Relaxed structures from a DFT study of the reaction Si2H6(g) → Si2H5* + H* (dissociative adsorption) at the two atoms of one dimer (bare Si and bare Si) on clean Si(001)-2×1, with one Ge atom in the nearest like top site that isn't bonded to the site

They can include metastable forms and reference structures, such as a clean host or a free molecule. Learned potentials proposed many of the starting structures, and made any amorphous part.

A slab (GeH32Si111), relaxed in r2SCAN+rVV10 with the first 64 atoms held:
144
Lattice="15.3748 0 0 0 15.3748 0 0 0 27.5" pbc="T T F"
H 1.922 0.789 6
H 5.766 0.789 6
H 9.609 0.789 6
H 13.453 0.789 6
H 1.922 3.055 6
H 5.766 3.055 6
H 9.609 3.055 6
H 13.453 3.055 6
H 1.922 4.633 6
H 5.766 4.633 6
H 9.609 4.633 6
H 13.453 4.633 6
H 1.922 6.899 6
H 5.766 6.899 6
H 9.609 6.899 6
H 13.453 6.899 6
H 1.922 8.476 6
H 5.766 8.476 6
H 9.609 8.476 6
H 13.453 8.476 6
H 1.922 10.742 6
H 5.766 10.742 6
H 9.609 10.742 6
H 13.453 10.742 6
H 1.922 12.32 6
H 5.766 12.32 6
H 9.609 12.32 6
H 13.453 12.32 6
H 1.922 14.586 6
H 5.766 14.586 6
H 9.609 14.586 6
H 13.453 14.586 6
Si 1.922 1.922 6.968
Si 5.766 1.922 6.968
Si 9.609 1.922 6.968
Si 13.453 1.922 6.968
Si 1.922 5.766 6.968
Si 5.766 5.766 6.968
Si 9.609 5.766 6.968
Si 13.453 5.766 6.968
Si 1.922 9.609 6.968
Si 5.766 9.609 6.968
Si 9.609 9.609 6.968
Si 13.453 9.609 6.968
Si 1.922 13.453 6.968
Si 5.766 13.453 6.968
Si 9.609 13.453 6.968
Si 13.453 13.453 6.968
Si 0 1.922 8.327
Si 3.844 1.922 8.327
Si 7.687 1.922 8.327
Si 11.531 1.922 8.327
Si 0 5.766 8.327
Si 3.844 5.766 8.327
Si 7.687 5.766 8.327
Si 11.531 5.766 8.327
Si 0 9.609 8.327
Si 3.844 9.609 8.327
Si 7.687 9.609 8.327
Si 11.531 9.609 8.327
Si 0 13.453 8.327
Si 3.844 13.453 8.327
Si 7.687 13.453 8.327
Si 11.531 13.453 8.327
Si 3.909 -0.001 9.68
Si 7.674 0.002 9.688
Si 11.593 0.001 9.685
Si 15.36 -0.001 9.684
Si 3.861 3.844 9.684
Si 7.622 3.844 9.681
Si 11.548 3.843 9.685
Si 15.312 3.844 9.68
Si 3.908 7.688 9.68
Si 7.674 7.685 9.688
Si 11.594 7.686 9.685
Si 15.36 7.688 9.684
Si 3.859 11.531 9.685
Si 7.621 11.531 9.681
Si 11.548 11.531 9.684
Si 15.31 11.531 9.681
Si 1.955 0 10.939
Si 1.891 3.844 10.938
Si 9.577 3.842 10.937
Si 1.955 7.689 10.939
Si 1.889 11.532 10.94
Si 9.576 11.529 10.936
Si 9.642 0.007 10.953
Si 9.642 7.678 10.952
Si 13.483 -0.001 11.14
Si 5.737 3.844 11.143
Si 13.427 3.844 11.138
Si 5.792 7.689 11.139
Si 13.483 7.689 11.14
Si 5.736 11.531 11.141
Si 13.424 11.531 11.141
Si 5.793 15.373 11.139
Si 1.923 1.923 12.264
Si 9.604 1.934 12.282
Si 9.604 5.75 12.281
Si 1.923 5.766 12.264
Si 1.922 9.611 12.268
Si 9.608 9.609 12.268
Si 9.609 13.449 12.267
Si 1.921 13.453 12.267
Si 5.765 1.918 12.546
Si 13.46 1.922 12.543
Si 5.766 5.77 12.547
Si 13.46 5.766 12.544
Si 5.766 9.609 12.549
Si 13.453 9.61 12.55
Si 5.766 13.453 12.55
Si 13.453 13.453 12.55
Si 3.738 1.814 13.8
Si 11.438 1.83 13.801
Si 0.109 2.028 13.8
Si 7.782 2.028 13.812
Si 0.11 5.658 13.799
Si 7.783 5.662 13.811
Si 3.737 5.874 13.799
Si 11.438 5.864 13.802
Si 3.738 9.504 13.802
Si 11.424 9.506 13.802
Si 0.106 9.717 13.804
Si 7.792 9.722 13.803
Si 0.107 13.345 13.805
Si 7.793 13.341 13.801
Si 3.738 13.56 13.802
Si 11.424 13.56 13.801
Si 8.673 0.002 14.518
Si 2.854 3.844 14.533
Si 0.993 7.688 14.534
Si 8.674 7.688 14.52
Si 2.853 11.532 14.536
Si 10.538 11.533 14.543
Si 0.994 15.373 14.535
Si 10.568 3.847 14.564
Si 10.894 0.008 15.245
Si 10.897 7.684 15.25
Si 3.217 0.001 15.26
Si 0.63 3.843 15.258
Si 3.215 7.688 15.258
Si 0.628 11.53 15.264
Si 8.314 11.532 15.264
Ge 8.27 3.846 15.411

A slab (GeH38Si113), relaxed in r2SCAN+rVV10 with the first 64 atoms held:
152
Lattice="15.3748 0 0 0 15.3748 0 0 0 27.5" pbc="T T F"
H 1.922 0.789 6
H 5.766 0.789 6
H 9.609 0.789 6
H 13.453 0.789 6
H 1.922 3.055 6
H 5.766 3.055 6
H 9.609 3.055 6
H 13.453 3.055 6
H 1.922 4.633 6
H 5.766 4.633 6
H 9.609 4.633 6
H 13.453 4.633 6
H 1.922 6.899 6
H 5.766 6.899 6
H 9.609 6.899 6
H 13.453 6.899 6
H 1.922 8.476 6
H 5.766 8.476 6
H 9.609 8.476 6
H 13.453 8.476 6
H 1.922 10.742 6
H 5.766 10.742 6
H 9.609 10.742 6
H 13.453 10.742 6
H 1.922 12.32 6
H 5.766 12.32 6
H 9.609 12.32 6
H 13.453 12.32 6
H 1.922 14.586 6
H 5.766 14.586 6
H 9.609 14.586 6
H 13.453 14.586 6
Si 1.922 1.922 6.968
Si 5.766 1.922 6.968
Si 9.609 1.922 6.968
Si 13.453 1.922 6.968
Si 1.922 5.766 6.968
Si 5.766 5.766 6.968
Si 9.609 5.766 6.968
Si 13.453 5.766 6.968
Si 1.922 9.609 6.968
Si 5.766 9.609 6.968
Si 9.609 9.609 6.968
Si 13.453 9.609 6.968
Si 1.922 13.453 6.968
Si 5.766 13.453 6.968
Si 9.609 13.453 6.968
Si 13.453 13.453 6.968
Si 0 1.922 8.327
Si 3.844 1.922 8.327
Si 7.687 1.922 8.327
Si 11.531 1.922 8.327
Si 0 5.766 8.327
Si 3.844 5.766 8.327
Si 7.687 5.766 8.327
Si 11.531 5.766 8.327
Si 0 9.609 8.327
Si 3.844 9.609 8.327
Si 7.687 9.609 8.327
Si 11.531 9.609 8.327
Si 0 13.453 8.327
Si 3.844 13.453 8.327
Si 7.687 13.453 8.327
Si 11.531 13.453 8.327
Si 7.671 0.001 9.691
Si 11.592 0.001 9.686
Si 15.359 0.001 9.683
Si 3.861 3.844 9.684
Si 7.621 3.844 9.682
Si 11.549 3.844 9.685
Si 15.315 3.844 9.681
Si 3.904 7.689 9.682
Si 7.673 7.686 9.689
Si 11.595 7.685 9.684
Si 15.361 7.687 9.684
Si 3.857 11.531 9.683
Si 7.621 11.531 9.68
Si 11.55 11.532 9.682
Si 15.31 11.531 9.679
Si 3.903 15.373 9.682
Si 1.948 -0.001 10.942
Si 1.895 3.843 10.942
Si 9.577 3.846 10.937
Si 1.951 7.69 10.945
Si 9.644 7.678 10.95
Si 1.888 11.53 10.937
Si 9.578 11.533 10.931
Si 9.64 0.008 10.955
Si 5.735 3.843 11.143
Si 13.429 3.844 11.138
Si 5.79 7.689 11.14
Si 13.485 7.688 11.138
Si 5.735 11.531 11.138
Si 13.425 11.531 11.138
Si 5.788 15.371 11.141
Si 13.484 15.373 11.139
Si 1.924 1.922 12.269
Si 9.602 1.938 12.281
Si 1.926 5.765 12.268
Si 9.605 5.754 12.283
Si 1.921 9.611 12.267
Si 9.615 9.614 12.259
Si 9.606 13.448 12.27
Si 1.918 13.452 12.261
Si 5.761 1.918 12.547
Si 13.464 1.922 12.543
Si 5.763 5.769 12.548
Si 13.463 5.766 12.544
Si 5.761 9.612 12.547
Si 13.466 9.609 12.544
Si 13.465 13.452 12.547
Si 5.757 13.448 12.552
Si 3.738 1.811 13.807
Si 11.44 1.833 13.797
Si 0.113 2.025 13.804
Si 7.779 2.026 13.81
Si 0.114 5.657 13.801
Si 7.78 5.661 13.812
Si 3.74 5.876 13.808
Si 11.441 5.865 13.803
Si 3.722 9.519 13.784
Si 11.435 9.502 13.791
Si 0.111 9.732 13.807
Si 7.797 9.72 13.785
Si 0.113 13.327 13.806
Si 7.786 13.34 13.804
Si 3.714 13.544 13.78
Si 11.434 13.56 13.795
Si 8.668 0 14.517
Si 2.854 3.843 14.538
Si 0.985 7.697 14.523
Si 8.672 7.688 14.514
Si 10.561 11.531 14.533
Si 0.991 15.36 14.526
Si 10.566 3.848 14.563
Si 2.91 11.531 14.693
Si 10.891 0.007 15.235
Si 3.206 7.705 15.244
Si 10.894 7.69 15.245
Si 8.332 11.523 15.25
Si 3.213 15.357 15.246
Si 0.631 3.842 15.264
Si 0.589 11.529 15.317
Ge 8.267 3.844 15.41
H 6.218 9.03 16.348
H 3.524 11.418 16.368
H 5.541 12.751 16.362
Si 4.807 11.763 17.181
Si 5.883 9.728 17.613
H 4.962 8.899 18.427
H 7.114 10.024 18.386
H 4.235 12.409 18.389

A slab (GeH38Si113), relaxed in r2SCAN+rVV10 with the first 64 atoms held:
152
Lattice="15.3748 0 0 0 15.3748 0 0 0 27.5" pbc="T T F"
H 1.922 0.789 6
H 5.766 0.789 6
H 9.609 0.789 6
H 13.453 0.789 6
H 1.922 3.055 6
H 5.766 3.055 6
H 9.609 3.055 6
H 13.453 3.055 6
H 1.922 4.633 6
H 5.766 4.633 6
H 9.609 4.633 6
H 13.453 4.633 6
H 1.922 6.899 6
H 5.766 6.899 6
H 9.609 6.899 6
H 13.453 6.899 6
H 1.922 8.476 6
H 5.766 8.476 6
H 9.609 8.476 6
H 13.453 8.476 6
H 1.922 10.742 6
H 5.766 10.742 6
H 9.609 10.742 6
H 13.453 10.742 6
H 1.922 12.32 6
H 5.766 12.32 6
H 9.609 12.32 6
H 13.453 12.32 6
H 1.922 14.586 6
H 5.766 14.586 6
H 9.609 14.586 6
H 13.453 14.586 6
Si 1.922 1.922 6.968
Si 5.766 1.922 6.968
Si 9.609 1.922 6.968
Si 13.453 1.922 6.968
Si 1.922 5.766 6.968
Si 5.766 5.766 6.968
Si 9.609 5.766 6.968
Si 13.453 5.766 6.968
Si 1.922 9.609 6.968
Si 5.766 9.609 6.968
Si 9.609 9.609 6.968
Si 13.453 9.609 6.968
Si 1.922 13.453 6.968
Si 5.766 13.453 6.968
Si 9.609 13.453 6.968
Si 13.453 13.453 6.968
Si 0 1.922 8.327
Si 3.844 1.922 8.327
Si 7.687 1.922 8.327
Si 11.531 1.922 8.327
Si 0 5.766 8.327
Si 3.844 5.766 8.327
Si 7.687 5.766 8.327
Si 11.531 5.766 8.327
Si 0 9.609 8.327
Si 3.844 9.609 8.327
Si 7.687 9.609 8.327
Si 11.531 9.609 8.327
Si 0 13.453 8.327
Si 3.844 13.453 8.327
Si 7.687 13.453 8.327
Si 11.531 13.453 8.327
Si 3.908 -0.001 9.68
Si 7.674 0.001 9.687
Si 11.591 0.002 9.687
Si 15.358 0 9.685
Si 3.861 3.844 9.684
Si 7.627 3.844 9.681
Si 11.552 3.842 9.684
Si 15.311 3.844 9.681
Si 3.907 7.688 9.678
Si 7.675 7.686 9.686
Si 11.594 7.687 9.683
Si 15.356 7.689 9.682
Si 3.859 11.531 9.685
Si 7.626 11.53 9.682
Si 11.546 11.531 9.687
Si 15.307 11.531 9.683
Si 1.954 0.002 10.939
Si 1.89 3.846 10.939
Si 9.585 3.841 10.937
Si 1.951 7.692 10.933
Si 9.643 7.679 10.948
Si 1.888 11.532 10.94
Si 9.578 11.526 10.946
Si 9.638 0.006 10.956
Si 13.482 -0.001 11.143
Si 5.738 3.844 11.136
Si 13.427 3.845 11.144
Si 5.792 7.689 11.133
Si 13.482 7.69 11.14
Si 5.737 11.53 11.138
Si 13.422 11.53 11.147
Si 5.794 15.373 11.136
Si 1.923 1.924 12.267
Si 9.6 1.934 12.283
Si 9.609 5.749 12.268
Si 1.918 5.772 12.259
Si 1.919 9.609 12.266
Si 9.606 9.604 12.273
Si 1.922 13.455 12.266
Si 9.604 13.451 12.272
Si 5.766 1.92 12.539
Si 13.458 1.921 12.549
Si 5.768 5.769 12.537
Si 13.451 5.77 12.549
Si 5.767 9.608 12.544
Si 5.766 13.451 12.545
Si 13.442 9.606 12.555
Si 13.449 13.454 12.556
Si 3.745 1.817 13.795
Si 11.432 1.827 13.803
Si 0.112 2.028 13.807
Si 7.776 2.024 13.81
Si 0.108 5.662 13.802
Si 7.801 5.67 13.769
Si 3.739 5.88 13.782
Si 11.427 5.886 13.806
Si 3.74 9.506 13.794
Si 11.414 9.486 13.815
Si 0.102 9.713 13.804
Si 7.798 9.705 13.787
Si 7.785 13.335 13.806
Si 0.107 13.351 13.804
Si 3.741 13.563 13.798
Si 11.417 13.555 13.808
Si 1.005 0.001 14.538
Si 2.867 3.85 14.524
Si 10.573 3.857 14.544
Si 0.994 7.689 14.543
Si 2.858 11.534 14.531
Si 10.533 11.518 14.533
Si 8.657 15.371 14.526
Si 8.591 7.679 14.676
Si 10.878 0.006 15.245
Si 8.309 11.514 15.25
Si 3.231 0.004 15.261
Si 0.648 3.848 15.257
Si 3.231 7.689 15.253
Si 10.908 7.683 15.309
Si 0.635 11.531 15.255
Ge 8.28 3.859 15.372
H 7.616 7.696 16.189
H 5.351 5.13 16.265
Si 5.757 5.518 17.638
Si 7.562 7.02 17.591
H 8.887 6.393 17.78
H 4.616 6.152 18.342
H 6.214 4.321 18.387
H 7.418 8.203 18.474

A slab (GeH38Si113), relaxed in r2SCAN+rVV10 with the first 64 atoms held:
152
Lattice="15.3748 0 0 0 15.3748 0 0 0 27.5" pbc="T T F"
H 1.922 0.789 6
H 5.766 0.789 6
H 9.609 0.789 6
H 13.453 0.789 6
H 1.922 3.055 6
H 5.766 3.055 6
H 9.609 3.055 6
H 13.453 3.055 6
H 1.922 4.633 6
H 5.766 4.633 6
H 9.609 4.633 6
H 13.453 4.633 6
H 1.922 6.899 6
H 5.766 6.899 6
H 9.609 6.899 6
H 13.453 6.899 6
H 1.922 8.476 6
H 5.766 8.476 6
H 9.609 8.476 6
H 13.453 8.476 6
H 1.922 10.742 6
H 5.766 10.742 6
H 9.609 10.742 6
H 13.453 10.742 6
H 1.922 12.32 6
H 5.766 12.32 6
H 9.609 12.32 6
H 13.453 12.32 6
H 1.922 14.586 6
H 5.766 14.586 6
H 9.609 14.586 6
H 13.453 14.586 6
Si 1.922 1.922 6.968
Si 5.766 1.922 6.968
Si 9.609 1.922 6.968
Si 13.453 1.922 6.968
Si 1.922 5.766 6.968
Si 5.766 5.766 6.968
Si 9.609 5.766 6.968
Si 13.453 5.766 6.968
Si 1.922 9.609 6.968
Si 5.766 9.609 6.968
Si 9.609 9.609 6.968
Si 13.453 9.609 6.968
Si 1.922 13.453 6.968
Si 5.766 13.453 6.968
Si 9.609 13.453 6.968
Si 13.453 13.453 6.968
Si 0 1.922 8.327
Si 3.844 1.922 8.327
Si 7.687 1.922 8.327
Si 11.531 1.922 8.327
Si 0 5.766 8.327
Si 3.844 5.766 8.327
Si 7.687 5.766 8.327
Si 11.531 5.766 8.327
Si 0 9.609 8.327
Si 3.844 9.609 8.327
Si 7.687 9.609 8.327
Si 11.531 9.609 8.327
Si 0 13.453 8.327
Si 3.844 13.453 8.327
Si 7.687 13.453 8.327
Si 11.531 13.453 8.327
Si 3.907 -0.001 9.679
Si 7.673 0.001 9.687
Si 11.59 0.001 9.687
Si 15.357 0 9.685
Si 3.86 3.844 9.685
Si 7.624 3.845 9.683
Si 11.547 3.843 9.685
Si 15.31 3.844 9.681
Si 3.907 7.688 9.678
Si 7.675 7.686 9.687
Si 11.595 7.686 9.682
Si 15.359 7.688 9.684
Si 3.86 11.531 9.684
Si 7.626 11.53 9.682
Si 11.55 11.533 9.683
Si 15.31 11.531 9.683
Si 1.953 0 10.937
Si 1.889 3.844 10.94
Si 9.58 3.847 10.943
Si 1.954 7.688 10.938
Si 9.645 7.679 10.948
Si 1.89 11.53 10.94
Si 9.584 11.532 10.938
Si 9.638 0.009 10.957
Si 5.792 -0.001 11.136
Si 13.48 0 11.141
Si 5.737 3.845 11.141
Si 13.425 3.845 11.14
Si 5.791 7.688 11.134
Si 13.482 7.689 11.139
Si 5.737 11.529 11.139
Si 13.424 11.53 11.143
Si 1.921 1.921 12.265
Si 9.599 1.936 12.283
Si 1.92 5.767 12.266
Si 9.602 5.756 12.28
Si 1.923 9.608 12.269
Si 9.616 9.613 12.257
Si 1.921 13.453 12.264
Si 9.604 13.451 12.271
Si 5.765 1.919 12.543
Si 13.453 1.922 12.547
Si 5.766 5.771 12.544
Si 13.447 5.767 12.546
Si 5.767 9.606 12.545
Si 5.763 13.452 12.544
Si 13.445 9.608 12.55
Si 13.451 13.453 12.551
Si 3.74 1.813 13.797
Si 11.428 1.836 13.804
Si 0.107 2.025 13.802
Si 7.776 2.03 13.812
Si 0.102 5.657 13.799
Si 7.792 5.671 13.789
Si 3.739 5.873 13.797
Si 11.427 5.881 13.811
Si 3.741 9.499 13.803
Si 11.419 9.487 13.807
Si 0.103 9.714 13.801
Si 7.813 9.702 13.763
Si 0.108 13.347 13.802
Si 7.782 13.34 13.802
Si 3.738 13.559 13.798
Si 11.422 13.557 13.804
Si 0.999 -0.001 14.535
Si 8.656 0 14.524
Si 2.86 3.842 14.531
Si 0.985 7.685 14.536
Si 2.858 11.53 14.534
Si 10.543 11.521 14.527
Si 10.552 3.861 14.552
Si 8.603 7.685 14.673
Si 10.878 0.008 15.237
Si 8.312 11.513 15.234
Si 3.224 -0.001 15.261
Si 0.636 3.842 15.253
Si 3.211 7.684 15.259
Si 10.919 7.685 15.305
Si 0.634 11.53 15.255
Ge 8.26 3.859 15.392
H 7.883 7.564 16.297
H 6.059 9.152 16.445
Si 7.03 8.417 17.285
H 9.82 9.829 17.839
H 6.346 7.333 18.032
Si 8.537 9.68 18.561
H 7.927 10.997 18.854
H 8.764 8.936 19.827
